Relaxed point defects in OsMg11Cs12Cl36 (P-31m)

Each is one defect in a periodic cell, named by the atoms that it adds and removes. Nearby atoms may have rearranged, and its site needn't be the most stable one. Unless it was free, the lattice is the bulk crystal's, which may come from another functional.

Cl in place of one Os atom (Cl37Cs12Mg11, charge +1), loosely relaxed in r2SCAN+rVV10:
60
Lattice="0 0 -12.1762 -6.219 -10.7716 0 -12.438 0 0" pbc="T T T"
Mg -12.372 -7.232 -12.174
Cl -7.25 -9.31 -10.811
Cl -10.656 -0.158 -10.811
Cl -13.447 -8.965 -10.684
Cs -4.133 -7.16 -10.743
Cl -13.401 -5.587 -10.654
Cl -7.26 -5.358 -10.686
Cl -4.359 -3.629 -10.657
Cl -10.438 -7.319 -10.624
Cl -7.338 -1.927 -10.627
Cs -10.424 -3.748 -10.539
Cs -4.256 -0.13 -10.54
Cl -1.202 -2.071 -10.323
Mg -12.451 -7.275 -9.131
Mg -6.295 -3.65 -9.133
Mg -0.201 -0.343 -9.077
Cl -5.324 -9.217 -7.866
Cl -11.456 -8.929 -7.584
Cl -14.411 -7.25 -7.608
Cl -11.471 -5.528 -7.634
Cl -5.293 -5.333 -7.61
Cl -8.225 -3.612 -7.586
Cl -5.272 -1.926 -7.637
Cs -8.316 -7.171 -7.543
Cl -11.459 -1.789 -7.533
Cs -8.273 -0.015 -7.548
Cl -2.041 -0.043 -7.531
Cs -14.575 -3.705 -7.438
Mg -6.209 -10.756 -6.117
Mg -12.434 -7.184 -6.086
Mg -6.223 -3.586 -6.088
Cs -10.381 -10.754 -4.652
Cl -16.61 -10.706 -4.689
Cl -7.182 -8.969 -4.684
Cs -4.07 -7.049 -4.705
Cs -10.342 -3.595 -4.654
Cl -10.431 -7.161 -4.589
Cl -13.358 -5.438 -4.556
Cl -4.251 -3.516 -4.555
Cl -7.205 -1.842 -4.591
Cl -13.384 -8.848 -4.541
Cl -7.191 -5.243 -4.544
Cl -0.893 -1.547 -4.389
Mg -18.462 -10.445 -3.15
Mg -12.362 -7.136 -3.041
Mg -6.219 -3.503 -3.042
Cl -17.476 -8.734 -1.862
Cs -14.419 -10.665 -1.643
Cs -8.244 -7.046 -1.647
Cl -8.232 -3.473 -1.552
Cl -11.33 -8.865 -1.548
Cl -14.31 -7.169 -1.523
Cl -11.401 -5.436 -1.485
Cl -5.274 -5.208 -1.525
Cl -5.225 -1.824 -1.487
Cl -8.033 -10.661 -1.441
Cs -2.099 -3.638 -1.429
Cl -11.439 -1.521 -1.441
Mg -6.298 -3.561 -0.001
Cl -0.02 -0.036 -0.035

Cl in place of one Os atom (Cl37Cs12Mg11, charge -1), loosely relaxed in r2SCAN+rVV10:
60
Lattice="0 0 -12.1762 -6.219 -10.7716 0 -12.438 0 0" pbc="T T T"
Mg -12.422 -7.191 -12.154
Mg -6.231 -3.577 -12.151
Cs -4.249 -7.36 -10.737
Cl -7.305 -8.994 -10.569
Cl -13.386 -8.911 -10.638
Cl -10.484 -7.162 -10.625
Cl -13.463 -5.536 -10.639
Cl -7.239 -5.274 -10.635
Cl -4.277 -3.652 -10.637
Cl -7.179 -1.886 -10.626
Cl -10.352 -0.062 -10.566
Cs -10.426 -3.54 -10.476
Cs -4.049 -0.024 -10.539
Cl -13.553 -1.942 -10.403
Mg -0.023 -0.04 -9.42
Mg -12.449 -7.194 -9.118
Mg -6.222 -3.6 -9.117
Cl -17.676 -9.081 -7.66
Cs -8.268 -7.224 -7.689
Cs -8.344 0.001 -7.672
Cl -11.464 -8.887 -7.584
Cl -14.399 -7.184 -7.586
Cl -11.46 -5.491 -7.59
Cl -5.242 -5.284 -7.584
Cl -8.183 -3.596 -7.582
Cs -2.066 -3.572 -7.556
Cl -5.246 -1.892 -7.591
Cl -11.458 -1.722 -7.568
Cl -1.983 -0.012 -7.586
Mg -6.218 -10.751 -6.183
Mg -12.433 -7.179 -6.068
Mg -6.221 -3.578 -6.067
Cl -7.228 -8.946 -4.682
Cs -4.122 -7.127 -4.657
Cs -10.352 -10.75 -4.62
Cl -16.64 -10.722 -4.621
Cl -10.462 -7.163 -4.558
Cs -10.367 -3.563 -4.635
Cl -7.202 -1.864 -4.554
Cl -13.408 -8.862 -4.546
Cl -13.401 -5.455 -4.542
Cl -7.196 -5.26 -4.545
Cl -4.247 -3.554 -4.541
Cl -0.921 -1.54 -4.454
Mg -6.091 -10.395 -3.157
Mg -12.411 -7.173 -3.027
Mg -6.226 -3.556 -3.027
Cl -5.112 -8.783 -1.775
Cl -8.617 -10.555 -1.462
Cl -11.452 -8.885 -1.516
Cl -14.374 -7.172 -1.513
Cl -11.434 -5.504 -1.499
Cl -5.244 -5.254 -1.512
Cl -8.18 -3.598 -1.513
Cl -5.268 -1.87 -1.498
Cs -14.534 -10.689 -1.376
Cs -8.227 -7.16 -1.366
Cs -2.147 -3.698 -1.394
Cl -10.938 -2.086 -1.386
Cl -12.833 -0.915 -1.205

Cl in place of one Os atom (Cl37Cs12Mg11, charge -3), relaxed in r2SCAN+rVV10:
60
Lattice="0 0 -12.1762 -6.219 -10.7716 0 -12.438 0 0" pbc="T T T"
Cs -10.638 -3.32 -10.963
Cs -3.775 -0.104 -10.964
Cs -4.266 -7.388 -10.757
Cl -10.509 -7.137 -10.683
Cl -13.506 -5.549 -10.702
Cl -4.275 -3.697 -10.699
Cl -7.155 -1.905 -10.682
Cl -13.391 -8.916 -10.644
Cl -7.243 -5.291 -10.642
Cl -7.307 -8.917 -10.386
Cl -10.285 -0.012 -10.387
Cl -13.708 -2.205 -9.755
Mg -12.499 -0.108 -9.353
Mg -12.455 -7.156 -9.169
Mg -6.194 -3.596 -9.168
Cs -14.556 -10.731 -7.592
Cl -5.178 -8.968 -7.628
Cl -11.453 -8.832 -7.646
Cs -8.235 -7.203 -7.59
Cl -14.387 -7.127 -7.601
Cl -11.467 -5.448 -7.65
Cl -5.199 -5.251 -7.598
Cl -8.146 -3.569 -7.645
Cl -5.211 -1.883 -7.649
Cl -8.134 -10.68 -7.47
Cl -11.395 -1.612 -7.47
Cs -2.052 -3.548 -7.092
Mg -12.416 -7.143 -6.109
Mg -6.202 -3.553 -6.108
Mg -18.551 -10.591 -5.984
Cs -10.336 -10.707 -4.875
Cs -10.326 -3.533 -4.872
Cl -16.492 -10.625 -4.694
Cl -7.176 -8.827 -4.693
Cl -13.381 -8.845 -4.602
Cs -4.177 -7.232 -4.577
Cl -10.472 -7.136 -4.58
Cl -7.187 -5.244 -4.602
Cl -7.167 -1.867 -4.578
Cl -13.392 -5.465 -4.528
Cl -4.259 -3.558 -4.526
Cl -13.332 -1.555 -4.441
Mg -12.433 -7.187 -3.04
Mg -6.23 -3.592 -3.039
Mg -12.558 -0.211 -2.328
Cl -8.749 -10.495 -2.119
Cl -10.923 -2.044 -2.112
Cl -5.177 -8.964 -1.717
Cl -14.434 -7.136 -1.558
Cl -5.18 -5.297 -1.557
Cs -14.66 -10.753 -1.471
Cl -11.588 -8.9 -1.521
Cs -8.204 -7.309 -1.472
Cl -11.445 -5.533 -1.524
Cl -8.135 -3.726 -1.52
Cs -2.002 -3.464 -1.483
Cl -5.297 -1.908 -1.521
Cl -0.502 -0.867 -0.089
Mg -12.48 -7.203 -0.009
Mg -6.221 -3.643 -0.008

Cl in place of one Os atom (Cl37Cs12Mg11, charge -2, atomic moments summing to 0.8 μB), relaxed in r2SCAN+rVV10:
60
Lattice="0 0 -12.1762 -6.219 -10.7716 0 -12.438 0 0" pbc="T T T"
Mg -12.509 -7.196 -12.156
Mg -6.107 -3.601 -12.172
Cs -4.256 -7.363 -10.762
Cs -3.953 -0.015 -10.835
Cl -7.134 -1.901 -10.675
Cl -13.43 -8.907 -10.61
Cl -10.519 -7.17 -10.639
Cl -13.483 -5.521 -10.634
Cl -7.174 -5.287 -10.634
Cl -4.215 -3.637 -10.623
Cs -10.448 -3.495 -10.592
Cl -7.281 -9.005 -10.53
Cl -10.306 -0.057 -10.429
Cl -13.562 -1.95 -10.245
Mg -12.45 -0.034 -9.323
Mg -12.472 -7.183 -9.127
Mg -6.191 -3.588 -9.144
Cs -8.262 -7.231 -7.674
Cs -14.57 -10.768 -7.586
Cl -17.659 -9.079 -7.598
Cl -11.482 -8.871 -7.602
Cl -14.415 -7.161 -7.588
Cl -11.467 -5.487 -7.606
Cl -5.223 -5.276 -7.603
Cl -8.173 -3.593 -7.627
Cl -5.25 -1.88 -7.618
Cl -8.183 -10.76 -7.547
Cs -2.059 -3.546 -7.465
Cl -11.443 -1.699 -7.477
Mg -12.454 -7.174 -6.072
Mg -6.219 -3.58 -6.091
Mg -6.223 -10.734 -6.046
Cs -10.399 -10.738 -4.721
Cl -7.255 -8.919 -4.711
Cs -10.364 -3.578 -4.74
Cl -13.47 -8.865 -4.571
Cs -4.171 -7.184 -4.625
Cl -7.159 -5.278 -4.578
Cl -4.223 -3.552 -4.596
Cl -7.197 -1.898 -4.555
Cl -10.515 -7.181 -4.544
Cl -13.428 -5.461 -4.55
Cl -16.79 -10.72 -4.423
Cl -1.001 -1.594 -4.429
Mg -12.486 -7.194 -3.016
Mg -6.131 -3.594 -3.041
Mg -6.483 -10.409 -2.87
Cl -8.725 -10.365 -1.902
Cl -5.26 -8.657 -1.755
Cl -10.576 -2.419 -1.667
Cl -11.653 -8.916 -1.491
Cl -14.462 -7.1 -1.516
Cl -11.473 -5.566 -1.494
Cl -5.04 -5.226 -1.527
Cl -7.985 -3.782 -1.512
Cs -14.433 -3.471 -1.503
Cl -5.232 -1.856 -1.532
Cs -14.729 -10.653 -1.372
Cs -8.278 -7.17 -1.335
Cl -12.428 -0.941 -0.892

Cs in place of one Cl atom (Cl35Cs13Mg11Os, charge +2), loosely relaxed in r2SCAN+rVV10:
60
Lattice="0 0 -12.1762 -6.219 -10.7716 0 -12.438 0 0" pbc="T T T"
Cl -10.482 -0.002 -10.76
Cl -7.154 -9.078 -10.715
Cl -13.417 -8.849 -10.667
Cl -10.474 -7.177 -10.653
Cs -4.151 -7.165 -10.693
Cl -13.419 -5.465 -10.657
Cl -7.199 -5.308 -10.66
Cs -10.37 -3.607 -10.694
Cl -4.254 -3.594 -10.656
Cl -7.199 -1.924 -10.669
Cl -13.371 -1.694 -10.716
Cs -4.175 0 -10.637
Mg -12.421 0.001 -9.223
Mg -12.434 -7.151 -9.132
Mg -6.214 -3.623 -9.135
Cs -8.188 -0.002 -8.033
Cl -2.144 0 -7.79
Cs -8.325 -7.133 -7.712
Cs -2.105 -3.641 -7.713
Cl -11.472 -8.877 -7.616
Cl -14.427 -7.215 -7.613
Cl -11.476 -5.461 -7.599
Cl -5.254 -5.312 -7.602
Cl -8.207 -3.56 -7.617
Cl -5.253 -1.896 -7.62
Cl -17.714 -9.146 -7.499
Cl -11.495 -1.628 -7.492
Mg -0.436 -0.002 -6.252
Mg -12.457 -7.183 -6.112
Mg -6.236 -3.59 -6.116
Cs -10.481 -10.77 -4.57
Cl -13.477 -8.884 -4.565
Cl -10.495 -7.29 -4.575
Cs -4.118 -6.889 -4.575
Cl -13.406 -5.484 -4.568
Cl -7.185 -5.288 -4.572
Cs -10.337 -3.884 -4.573
Cl -4.275 -3.48 -4.578
Cl -7.258 -1.889 -4.569
Cs -9.879 -0.001 -4.599
Cl -7.003 -9.132 -4.51
Cl -13.227 -1.64 -4.507
Mg -12.446 -7.181 -3.026
Mg -6.225 -3.591 -3.029
Mg -0.401 0.001 -2.756
Cl -17.674 -9.143 -1.535
Cl -11.453 -8.872 -1.52
Cl -14.414 -7.2 -1.528
Cl -11.461 -5.46 -1.542
Cl -5.24 -5.312 -1.544
Cl -8.194 -3.573 -1.532
Cl -5.235 -1.899 -1.523
Cl -11.455 -1.627 -1.534
Cs -8.303 -7.153 -1.411
Cs -14.521 -3.617 -1.411
Cs -8.164 0.001 -1.159
Cl -2.137 0.001 -1.236
Os -6.23 -10.769 0
Mg -12.425 -7.147 -0.008
Mg -6.205 -3.625 -0.011

Cs in place of one Cl atom (Cl35Cs13Mg11Os, charge +4, atomic moments summing to 1.8 μB), loosely relaxed in r2SCAN+rVV10:
60
Lattice="0 0 -12.1762 -6.219 -10.7716 0 -12.438 0 0" pbc="T T T"
Mg -12.405 -7.165 -12.166
Mg -6.186 -3.607 -12.166
Cl -7.231 -9.158 -10.874
Cl -0.983 -1.631 -10.86
Cl -13.463 -8.856 -10.634
Cl -10.449 -7.293 -10.632
Cs -4.02 -6.815 -10.555
Cl -13.344 -5.441 -10.639
Cl -7.123 -5.329 -10.637
Cs -10.236 -3.955 -10.555
Cl -4.228 -3.47 -10.638
Cl -7.244 -1.914 -10.635
Cs -9.792 -0.002 -10.566
Cs -10.66 -10.768 -10.419
Mg -12.417 -7.152 -9.088
Mg -6.194 -3.614 -9.088
Mg -0.574 0 -9.018
Cl -5.387 -9.132 -7.946
Cl -11.6 -1.63 -7.934
Cl -11.414 -8.838 -7.578
Cl -14.396 -7.227 -7.599
Cl -11.467 -5.435 -7.593
Cl -5.242 -5.33 -7.594
Cl -8.175 -3.541 -7.6
Cl -5.192 -1.928 -7.579
Cl -8.425 -10.768 -7.434
Cs -8.35 -7.052 -7.44
Cs -14.566 -3.713 -7.439
Cs -14.22 -10.77 -7.234
Mg -6.224 -10.767 -6.177
Mg -12.407 -7.143 -6.065
Mg -6.186 -3.625 -6.066
Cl -16.578 -10.769 -4.755
Cs -16.505 -7.081 -4.685
Cs -10.284 -3.689 -4.687
Cs -10.437 -10.767 -4.626
Cl -7.109 -9.088 -4.533
Cl -13.39 -8.846 -4.546
Cl -10.439 -7.182 -4.543
Cl -13.383 -5.458 -4.542
Cl -7.164 -5.314 -4.544
Cl -4.22 -3.585 -4.54
Cl -7.171 -1.923 -4.546
Cl -13.327 -1.69 -4.545
Mg -12.195 -0.01 -3.307
Mg -12.397 -7.151 -3.033
Mg -6.181 -3.622 -3.036
Cs -14.196 -10.769 -1.879
Cs -14.618 -3.843 -1.651
Cs -8.401 -6.937 -1.65
Cl -11.363 -8.866 -1.503
Cl -14.388 -7.293 -1.49
Cl -11.487 -5.424 -1.493
Cl -5.269 -5.345 -1.493
Cl -8.168 -3.479 -1.492
Cl -5.151 -1.896 -1.507
Cl -5.511 -9.179 -1.42
Cl -11.72 -1.605 -1.422
Cl -2.478 -0.065 -1.314
Os -0.553 -0.01 -0.291

Cs in place of one Cl atom (Cl35Cs13Mg11Os, charge -2), loosely relaxed in r2SCAN+rVV10:
60
Lattice="0 0 -12.1762 -6.219 -10.7716 0 -12.438 0 0" pbc="T T T"
Mg -12.696 -7.286 -12.174
Os -11.976 -0.376 -11.854
Cs -3.654 -0.046 -10.986
Cs -10.475 -3.925 -10.939
Cl -13.158 -2.168 -10.805
Cl -6.802 -1.684 -10.784
Cl -10.784 -7.322 -10.701
Cs -4.392 -7.223 -10.745
Cl -7.183 -5.005 -10.716
Cl -4.119 -3.618 -10.711
Cl -13.709 -8.941 -10.607
Cl -13.633 -5.595 -10.64
Cl -7.773 -8.053 -10.217
Cs -9.762 -0.555 -10.006
Mg -6.61 -10.017 -9.736
Mg -6.087 -3.461 -9.202
Mg -12.613 -7.248 -9.126
Cl -8.088 -10.713 -7.737
Cl -17.552 -9.081 -7.693
Cl -11.482 -5.511 -7.665
Cl -5.204 -5.247 -7.69
Cl -8.081 -3.451 -7.686
Cs -14.333 -3.436 -7.742
Cl -11.529 -8.87 -7.582
Cl -5.119 -1.842 -7.625
Cl -14.461 -7.152 -7.517
Cl -11.315 -1.803 -7.326
Cs -8.321 -7.113 -7.243
Cs -14.422 -10.714 -6.957
Mg -6.133 -3.578 -6.153
Mg -18.571 -10.759 -6.072
Mg -12.448 -7.124 -6.073
Cs -10.254 -10.745 -4.803
Cl -7.133 -8.982 -4.639
Cl -13.41 -5.445 -4.559
Cl -7.161 -5.263 -4.616
Cl -4.19 -3.639 -4.64
Cs -10.375 -3.537 -4.588
Cl -7.107 -1.91 -4.572
Cl -13.43 -8.834 -4.521
Cl -10.506 -7.174 -4.52
Cs -4.191 -7.247 -4.549
Cl -0.995 -1.625 -4.513
Cl -16.671 -10.686 -4.449
Mg -6.131 -3.633 -3.09
Mg -12.497 -7.18 -3.009
Mg -0.208 -0.193 -2.382
Cl -8.741 -10.584 -1.977
Cl -11.273 -2.106 -1.774
Cl -5.161 -1.918 -1.655
Cl -14.547 -7.141 -1.585
Cl -5.176 -5.32 -1.567
Cl -8.085 -3.621 -1.572
Cs -8.466 -0.094 -1.633
Cl -11.705 -8.957 -1.494
Cl -11.517 -5.595 -1.485
Cs -14.403 -3.446 -1.515
Cs -8.229 -7.325 -1.431
Cl -17.6 -9.259 -1.177
Mg -6.078 -3.519 -0.078

Cs in place of one Cl atom (Cl35Cs13Mg11Os, charge +3, atomic moments summing to 0.9 μB), loosely relaxed in r2SCAN+rVV10:
60
Lattice="0 0 -12.1762 -6.219 -10.7716 0 -12.438 0 0" pbc="T T T"
Mg -12.441 -7.16 -12.169
Mg -6.219 -3.612 -12.169
Cl -7.157 -9.149 -10.924
Cl -13.358 -1.632 -10.922
Cl -13.478 -8.865 -10.638
Cl -10.49 -7.27 -10.628
Cs -4.098 -6.857 -10.595
Cl -13.402 -5.456 -10.63
Cl -7.18 -5.316 -10.63
Cs -10.312 -3.919 -10.596
Cl -4.268 -3.5 -10.63
Cl -7.258 -1.909 -10.639
Cs -9.807 -0.005 -10.503
Cs -4.367 0 -10.543
Mg -12.447 -7.159 -9.089
Mg -6.224 -3.612 -9.09
Mg -0.584 -0.001 -9.108
Cl -5.394 -9.145 -7.922
Cl -11.611 -1.624 -7.916
Cl -11.442 -8.847 -7.581
Cl -14.421 -7.229 -7.59
Cl -11.488 -5.439 -7.593
Cl -5.266 -5.331 -7.593
Cl -8.199 -3.543 -7.592
Cl -5.221 -1.923 -7.582
Cs -8.362 -7.079 -7.473
Cs -2.142 -3.69 -7.472
Cl -2.208 0.001 -7.479
Cs -8.032 0 -7.207
Mg -6.249 -10.77 -6.177
Mg -12.424 -7.145 -6.061
Mg -6.203 -3.625 -6.061
Cl -16.631 -10.769 -4.745
Cs -16.534 -7.1 -4.637
Cs -10.314 -3.671 -4.638
Cl -7.128 -9.084 -4.529
Cl -13.403 -8.848 -4.536
Cl -10.457 -7.177 -4.539
Cl -13.405 -5.457 -4.539
Cl -7.185 -5.315 -4.541
Cl -4.237 -3.593 -4.539
Cl -7.184 -1.924 -4.537
Cl -13.347 -1.689 -4.534
Cs -4.176 0.001 -4.537
Mg -12.255 -0.003 -3.23
Mg -12.418 -7.145 -3.019
Mg -6.199 -3.627 -3.02
Cs -8.04 -0.001 -1.867
Cs -8.366 -7.06 -1.604
Cs -2.146 -3.716 -1.605
Cl -17.673 -9.128 -1.472
Cl -11.42 -8.856 -1.498
Cl -14.419 -7.24 -1.494
Cl -11.486 -5.432 -1.486
Cl -5.267 -5.342 -1.487
Cl -8.199 -3.535 -1.496
Cl -5.201 -1.915 -1.498
Cl -11.45 -1.644 -1.48
Cl -2.269 -0.012 -1.282
Os -0.228 -0.003 -0.331

Cs in place of one Cl atom (Cl35Cs13Mg11Os, charge -1, atomic moments summing to 1 μB), relaxed in r2SCAN+rVV10:
60
Lattice="0 0 -12.1762 -6.219 -10.7716 0 -12.438 0 0" pbc="T T T"
Mg -12.644 -7.273 -12.144
Os -12.172 -0.31 -11.752
Cs -9.998 -10.763 -10.903
Cs -10.576 -3.889 -10.852
Cs -4.405 -7.167 -10.761
Cl -6.825 -1.682 -10.778
Cl -10.749 -7.268 -10.654
Cl -7.261 -4.98 -10.712
Cl -4.164 -3.633 -10.719
Cl -13.364 -2.089 -10.727
Cl -13.634 -8.939 -10.583
Cl -13.641 -5.595 -10.619
Cl -7.731 -8.057 -10.222
Cs -9.729 -0.454 -10.127
Mg -6.683 -10.014 -9.58
Mg -6.106 -3.471 -9.196
Mg -12.588 -7.226 -9.087
Cl -8.143 -10.677 -7.691
Cl -17.564 -9.08 -7.748
Cl -5.227 -5.257 -7.686
Cs -14.4 -3.485 -7.694
Cl -8.091 -3.431 -7.683
Cl -11.484 -8.854 -7.551
Cl -11.496 -5.489 -7.622
Cl -5.121 -1.839 -7.618
Cl -14.449 -7.181 -7.49
Cl -11.279 -1.78 -7.493
Cs -8.353 -7.066 -7.241
Cs -14.339 -10.718 -7.052
Mg -12.344 -0.023 -6.207
Mg -6.136 -3.571 -6.148
Mg -12.432 -7.136 -6.04
Cs -10.359 -3.577 -4.658
Cl -0.969 -1.678 -4.704
Cs -10.257 -10.763 -4.621
Cl -7.082 -9.06 -4.583
Cs -4.153 -7.174 -4.581
Cl -7.167 -5.261 -4.612
Cl -4.2 -3.628 -4.619
Cl -7.116 -1.899 -4.567
Cl -16.661 -10.694 -4.537
Cl -13.406 -8.863 -4.493
Cl -10.487 -7.182 -4.479
Cl -13.412 -5.472 -4.515
Mg -6.154 -3.631 -3.082
Mg -12.473 -7.189 -2.981
Mg -12.45 -0.114 -2.899
Cl -11.376 -2.004 -1.86
Cl -2.133 -0.055 -1.779
Cs -8.367 -0.091 -1.714
Cl -5.217 -5.337 -1.565
Cl -8.118 -3.591 -1.574
Cl -5.16 -1.915 -1.641
Cl -11.598 -8.957 -1.474
Cl -14.517 -7.223 -1.543
Cl -11.516 -5.582 -1.453
Cs -14.438 -3.529 -1.525
Cs -8.244 -7.366 -1.398
Cl -17.672 -9.364 -1.187
Mg -6.119 -3.528 -0.077

Mg in place of one Cl atom (Cl35Cs12Mg12Os, charge +1), loosely relaxed in r2SCAN+rVV10:
60
Lattice="0 0 -12.1762 -6.219 -10.7716 0 -12.438 0 0" pbc="T T T"
Os -12.015 0 -11.873
Mg -9.612 0 -10.952
Cl -13.901 -9.064 -10.701
Cl -7.101 -9.053 -10.711
Cl -10.73 -7.371 -10.666
Cs -4.362 -6.981 -10.653
Cl -13.608 -5.608 -10.669
Cl -7.395 -5.166 -10.669
Cs -10.584 -3.79 -10.653
Cl -4.517 -3.405 -10.668
Cl -13.319 -1.719 -10.711
Cl -7.688 -1.709 -10.704
Cs -4.019 -0.001 -10.71
Mg -12.375 0.001 -9.193
Mg -12.593 -7.219 -9.103
Mg -6.378 -3.555 -9.102
Cl -11.539 -8.912 -7.654
Cl -11.497 -5.506 -7.669
Cl -5.278 -5.266 -7.669
Cl -5.321 -1.861 -7.656
Cl -17.585 -9.096 -7.649
Cl -14.468 -7.186 -7.567
Cs -8.296 -7.224 -7.565
Cl -8.251 -3.586 -7.566
Cs -2.077 -3.549 -7.563
Cl -11.367 -1.677 -7.649
Cl -1.895 -0.001 -7.601
Cs -8.246 0 -7.274
Mg -12.425 -7.166 -6.104
Mg -6.207 -3.606 -6.104
Mg -12.377 -0.001 -6.064
Cl -13.375 -8.869 -4.59
Cs -16.565 -7.15 -4.577
Cl -10.45 -7.192 -4.585
Cl -13.384 -5.46 -4.587
Cl -7.166 -5.313 -4.589
Cs -10.345 -3.623 -4.578
Cl -4.232 -3.58 -4.585
Cl -7.157 -1.904 -4.591
Cl -7.089 -9.079 -4.488
Cl -13.309 -1.694 -4.489
Cl -10.413 -0.001 -4.528
Cs -4.038 0 -4.542
Mg -12.418 -7.156 -3.065
Mg -6.2 -3.617 -3.066
Mg -12.31 -0.001 -2.882
Cs -8.19 -0.001 -1.94
Cl -14.45 -7.174 -1.614
Cl -8.234 -3.599 -1.617
Cl -11.512 -8.902 -1.518
Cs -8.265 -7.254 -1.541
Cl -11.479 -5.506 -1.488
Cl -5.262 -5.267 -1.488
Cs -2.047 -3.522 -1.543
Cl -5.296 -1.873 -1.517
Cl -1.747 -0.001 -1.364
Cl -17.486 -9.098 -1.314
Cl -11.267 -1.674 -1.313
Mg -12.59 -7.217 -0.064
Mg -6.377 -3.557 -0.064

Mg in place of one Cl atom (Cl35Cs12Mg12Os, charge +3), loosely relaxed in r2SCAN+rVV10:
60
Lattice="0 0 -12.1762 -6.219 -10.7716 0 -12.438 0 0" pbc="T T T"
Mg -12.379 -7.095 -12.026
Mg -6.16 -3.681 -12.021
Cl -6.958 -9.147 -11.231
Cl -13.177 -1.625 -11.235
Cl -10.368 -0.002 -11.148
Cs -10.302 -10.77 -10.765
Cs -16.507 -7.135 -10.598
Cs -10.289 -3.64 -10.594
Cl -13.354 -8.829 -10.482
Cl -10.42 -7.185 -10.531
Cl -13.361 -5.419 -10.52
Cl -7.141 -5.354 -10.513
Cl -4.203 -3.587 -10.526
Cl -7.137 -1.944 -10.477
Mg -12.323 -0.002 -9.595
Mg -12.408 -7.139 -9.014
Mg -6.189 -3.633 -9.008
Cl -2.012 -0.003 -8.131
Cl -17.66 -9.127 -7.923
Cl -11.442 -1.649 -7.92
Cs -14.485 -10.769 -7.795
Cs -8.328 -7.178 -7.681
Cs -2.111 -3.598 -7.68
Cl -14.436 -7.18 -7.494
Cl -11.466 -5.43 -7.505
Cl -5.248 -5.343 -7.499
Cl -8.22 -3.588 -7.489
Cl -11.521 -8.861 -7.434
Cl -5.305 -1.91 -7.428
Mg -0.234 -0.002 -6.618
Mg -12.498 -7.074 -6.064
Mg -6.283 -3.698 -6.06
Cl -6.948 -9.111 -4.905
Cl -13.182 -1.662 -4.904
Cs -4.27 -6.851 -4.606
Cs -10.491 -3.913 -4.61
Cs -10.594 -10.768 -4.547
Cl -10.736 -7.379 -4.439
Cl -13.566 -5.584 -4.443
Cl -7.353 -5.187 -4.438
Cl -4.525 -3.387 -4.432
Cl -14.106 -9.106 -4.197
Cl -7.887 -1.664 -4.182
Mg -15.593 -10.765 -3.34
Mg -0.325 -0.002 -3.26
Mg -12.569 -7.154 -2.843
Mg -6.36 -3.614 -2.838
Cl -17.249 -9.253 -2.109
Cl -11.032 -1.514 -2.113
Cl -8.184 -10.769 -1.664
Cl -11.402 -8.808 -1.422
Cs -8.35 -7.1 -1.434
Cl -11.504 -5.408 -1.449
Cl -5.282 -5.361 -1.446
Cs -2.129 -3.672 -1.434
Cl -5.179 -1.969 -1.415
Cl -14.411 -7.216 -1.281
Cl -8.195 -3.56 -1.27
Cs -13.966 -10.769 -0.822
Os -18.427 -10.771 -0.533

Mg in place of one Cl atom (Cl35Cs12Mg12Os, charge -1), relaxed in r2SCAN+rVV10:
60
Lattice="0 0 -12.1762 -6.219 -10.7716 0 -12.438 0 0" pbc="T T T"
Os -11.996 -0.002 -11.855
Cs -3.991 -0.002 -10.846
Cl -7.141 -9.052 -10.728
Cl -13.36 -8.876 -10.689
Cl -10.46 -7.175 -10.682
Cs -4.203 -7.152 -10.678
Cl -13.435 -5.486 -10.658
Cl -7.217 -5.292 -10.659
Cs -10.431 -3.626 -10.679
Cl -4.247 -3.605 -10.686
Cl -7.144 -1.899 -10.691
Cl -13.361 -1.722 -10.728
Mg -9.859 -0.006 -10.644
Mg -12.424 -7.189 -9.154
Mg -6.208 -3.588 -9.156
Mg -12.325 -0.002 -9.171
Cs -8.25 -7.228 -7.664
Cs -14.47 -3.549 -7.661
Cl -11.442 -8.871 -7.621
Cl -14.381 -7.172 -7.624
Cl -11.428 -5.477 -7.639
Cl -5.21 -5.3 -7.642
Cl -8.164 -3.605 -7.626
Cl -5.223 -1.906 -7.623
Cl -1.915 -0.002 -7.629
Cl -5.228 -9.054 -7.506
Cl -11.448 -1.723 -7.507
Cs -8.276 -0.003 -7.287
Mg -12.423 -7.148 -6.111
Mg -6.205 -3.63 -6.113
Mg -12.434 -0.003 -5.999
Cs -4.137 -0.002 -4.705
Cl -13.423 -8.839 -4.576
Cl -10.484 -7.151 -4.577
Cl -13.433 -5.452 -4.601
Cl -7.214 -5.326 -4.603
Cl -4.266 -3.626 -4.579
Cl -7.204 -1.938 -4.578
Cl -7.201 -9.06 -4.511
Cs -4.176 -7.217 -4.527
Cs -10.396 -3.56 -4.528
Cl -13.421 -1.718 -4.512
Cl -10.516 -0.002 -4.436
Mg -12.459 -7.126 -3.056
Mg -6.241 -3.652 -3.058
Mg -0.207 -0.003 -2.742
Cs -8.316 -0.004 -1.774
Cl -2.401 -0.004 -1.81
Cl -11.532 -8.845 -1.559
Cl -5.315 -1.932 -1.562
Cs -8.296 -7.311 -1.48
Cl -14.435 -7.122 -1.544
Cl -11.472 -5.448 -1.532
Cl -5.254 -5.329 -1.534
Cl -8.218 -3.658 -1.547
Cs -2.08 -3.468 -1.481
Cl -5.249 -9.087 -1.385
Cl -11.47 -1.691 -1.386
Mg -12.459 -7.159 -0.025
Mg -6.243 -3.618 -0.027
